Relaxed surfaces of Ta17Se3S4 (C2/m)

Miller indices refer to the conventional cell with roughly a = 50.1 Å, b = 3.3 Å, c = 13.8 Å, beta = 132.6°. A slab's termination, or an adsorbate's site, needn't be the most stable one. Unless it was free, the lattice is the bulk crystal's, which may come from another functional.

A (51-1) slab (32 S, 24 Se and 136 Ta atoms), relaxed in r2SCAN+rVV10:
192
Lattice="14.2135 0 0 -4.2305 18.9269 0 0 0 26.5293" pbc="T T F"
Se -3.67 17.691 6.962
S 13.185 4.211 7.202
S 6.956 4.976 7.247
Se -0.53 12.403 7.18
S 5.763 11.531 7.294
Ta 1.021 5.399 7.595
Ta 10.462 8.26 7.636
Ta -1.886 10.284 7.608
Ta 7.739 12.933 7.592
Ta 4.508 17.411 7.641
Ta 3.744 0.815 7.698
Ta 10.546 0.752 7.72
Ta 5.756 2.918 7.658
Ta 2.805 7.538 7.671
Ta 9.59 15.292 7.728
Ta 2.502 15.329 7.803
Se 7.905 8.86 8.25
S 9.706 3.034 8.292
Se 2.114 10.057 8.268
Ta 8.41 17.84 8.358
Ta 0.245 8.047 8.518
Ta 6.811 15.407 8.521
S 0.129 15.89 8.472
Ta 1.273 0.869 8.585
Ta 7.997 1.086 8.55
Ta 3.09 3.365 8.586
Ta 5.074 5.732 8.598
Ta 12.401 5.992 8.579
Ta 9.738 10.839 8.555
Ta -2.592 13.101 8.611
Ta 4.749 13.283 8.636
Ta 1.828 17.804 8.584
Se 12.845 1.442 9.205
Ta 7.675 3.814 9.456
Se 9.984 6.444 9.461
S 4.419 7.965 9.526
Ta -0.05 10.883 9.49
Ta 6.976 10.996 9.478
Ta 0.395 3.576 9.588
S 2.453 13.618 9.608
Ta 2.597 5.97 9.724
Ta 11.978 8.541 9.685
Ta 9.17 13.351 9.74
S -3.21 15.262 9.667
Ta -0.86 17.855 9.675
Ta 6.122 17.976 9.713
Ta 5.464 1.323 9.76
Ta 4.174 15.688 9.761
Ta 10.16 1.843 10.468
S 6.756 5.954 10.526
Ta 4.986 3.949 10.649
S 12.402 4.437 10.57
Ta 2.26 8.743 10.601
Ta 9.24 8.748 10.591
S 4.77 11.595 10.608
Se -0.765 13.216 10.593
Ta 2.852 1.54 10.742
Ta 0.033 6.316 10.653
Ta 11.492 11.151 10.655
Ta 6.566 13.588 10.671
Ta 1.385 15.676 10.703
Ta 8.767 16.054 10.654
Ta 3.59 18.234 10.745
Se -3.319 18.327 10.732
Ta 8.097 18.747 11.302
S 9.188 3.936 11.55
Se 6.888 9.329 11.589
Se 1.54 11.054 11.649
Ta 7.406 1.941 11.667
Ta 2.334 4.138 11.735
Ta 11.517 6.53 11.687
Ta 4.582 6.665 11.685
Ta -0.418 8.957 11.686
Ta 8.856 11.394 11.703
Ta 3.78 13.658 11.747
Ta 11.077 13.831 11.742
Ta 6.055 16.131 11.789
S -0.797 16.383 11.767
Ta 0.978 18.366 11.755
Ta 0.314 1.681 11.964
Se 11.88 2.095 12.562
Ta -0.394 4.321 12.741
Ta 7.011 4.615 12.664
Ta 1.882 6.794 12.72
Se 9.163 7.14 12.672
S 3.683 8.808 12.684
Ta 11.166 9.224 12.731
Ta -0.826 11.606 12.734
Ta 6.149 11.601 12.744
Ta 5.531 18.787 12.675
Ta 4.764 2.073 12.766
Ta 8.369 13.989 12.791
S 1.592 14.316 12.798
S 10.186 15.913 12.779
Ta 3.37 16.324 12.795
Ta -1.713 18.512 12.897
Ta 9.361 2.523 13.632
Ta 4.278 4.711 13.734
S 6.057 6.719 13.731
Ta -0.721 7.045 13.738
Ta 7.115 0.035 13.764
S 11.676 5.122 13.75
Ta 1.5 9.434 13.785
Ta 8.474 9.429 13.795
Ta 10.696 11.811 13.799
S 3.966 12.227 13.845
Ta 5.767 14.241 13.809
Ta 8.043 16.713 13.789
Ta 2.117 2.248 13.854
Se -1.515 13.895 13.858
Ta 0.638 16.42 13.866
Se -0.001 0.013 13.967
Ta 11.565 0.427 14.565
Ta 1.593 4.904 14.741
Ta 6.67 2.669 14.774
S 8.445 4.652 14.762
Ta 10.785 7.203 14.788
Ta 3.868 7.377 14.782
Ta -1.208 9.641 14.826
Ta 8.066 12.077 14.843
Ta 3.066 14.369 14.845
Ta 10.345 14.505 14.842
Ta 5.315 16.897 14.794
Ta 4.473 0.167 14.862
Se 6.108 9.981 14.88
Se 0.76 11.706 14.941
S -1.539 17.099 14.979
Ta -0.448 2.288 15.227
Ta 9.027 0.567 15.787
Se 10.967 2.708 15.797
Ta 4.058 2.8 15.784
Ta 6.263 5.358 15.826
Ta 13.095 4.981 15.875
Ta 1.083 7.447 15.858
Se 8.413 7.819 15.936
S 2.878 9.44 15.921
Ta 10.37 9.884 15.874
Ta -1.591 12.287 15.939
Ta 5.388 12.292 15.929
Ta 7.615 14.719 15.876
Ta 2.662 17.086 15.88
S 0.892 15.081 16.004
S 9.46 16.598 15.959
Ta 1.719 0.265 16.062
Ta 6.415 0.785 16.769
Ta 1.527 3.059 16.816
Ta 3.474 5.347 16.769
Ta -1.521 7.684 16.789
Ta 9.884 12.494 16.845
Ta 5.052 15.064 16.805
Ta 8.508 3.18 16.854
S 10.859 5.773 16.862
S 5.195 7.416 16.921
Ta 7.254 17.459 16.942
Ta 7.698 10.152 17.039
S 3.229 13.07 17.003
Ta 0.673 10.039 17.051
Se -2.335 14.591 17.069
Ta -0.027 17.221 17.073
Se 13.247 0.665 17.324
Ta 10.606 1.239 17.945
Ta 5.821 3.231 17.945
Ta 2.899 7.752 17.893
Ta 10.24 7.934 17.918
Ta 2.575 15.302 17.931
Ta 4.558 17.67 17.944
Ta 3.882 1.022 17.979
Ta 0.837 5.627 18.008
Ta -2.09 10.196 17.974
Ta 7.404 12.988 18.011
Ta 9.461 15.043 17.95
S 7.519 5.145 18.057
Ta 13.452 3.195 18.171
S -2.058 18.001 18.238
Se 5.534 10.978 18.261
Se -0.256 12.174 18.279
Ta 5.147 5.706 18.726
Ta 8.135 1.293 18.831
Ta 1.333 1.356 18.809
Ta 12.272 5.743 18.801
Ta 3.14 3.624 18.888
Ta -0.09 8.102 18.938
Ta 9.535 10.75 18.921
Ta -2.813 12.774 18.893
Ta 4.844 13.497 18.858
Ta 6.628 15.636 18.935
Ta 1.892 18.117 18.871
S 1.885 9.504 19.236
Se 8.178 8.631 19.349
S 0.692 16.059 19.282
S 8.677 16.823 19.328
Se 11.319 3.344 19.567
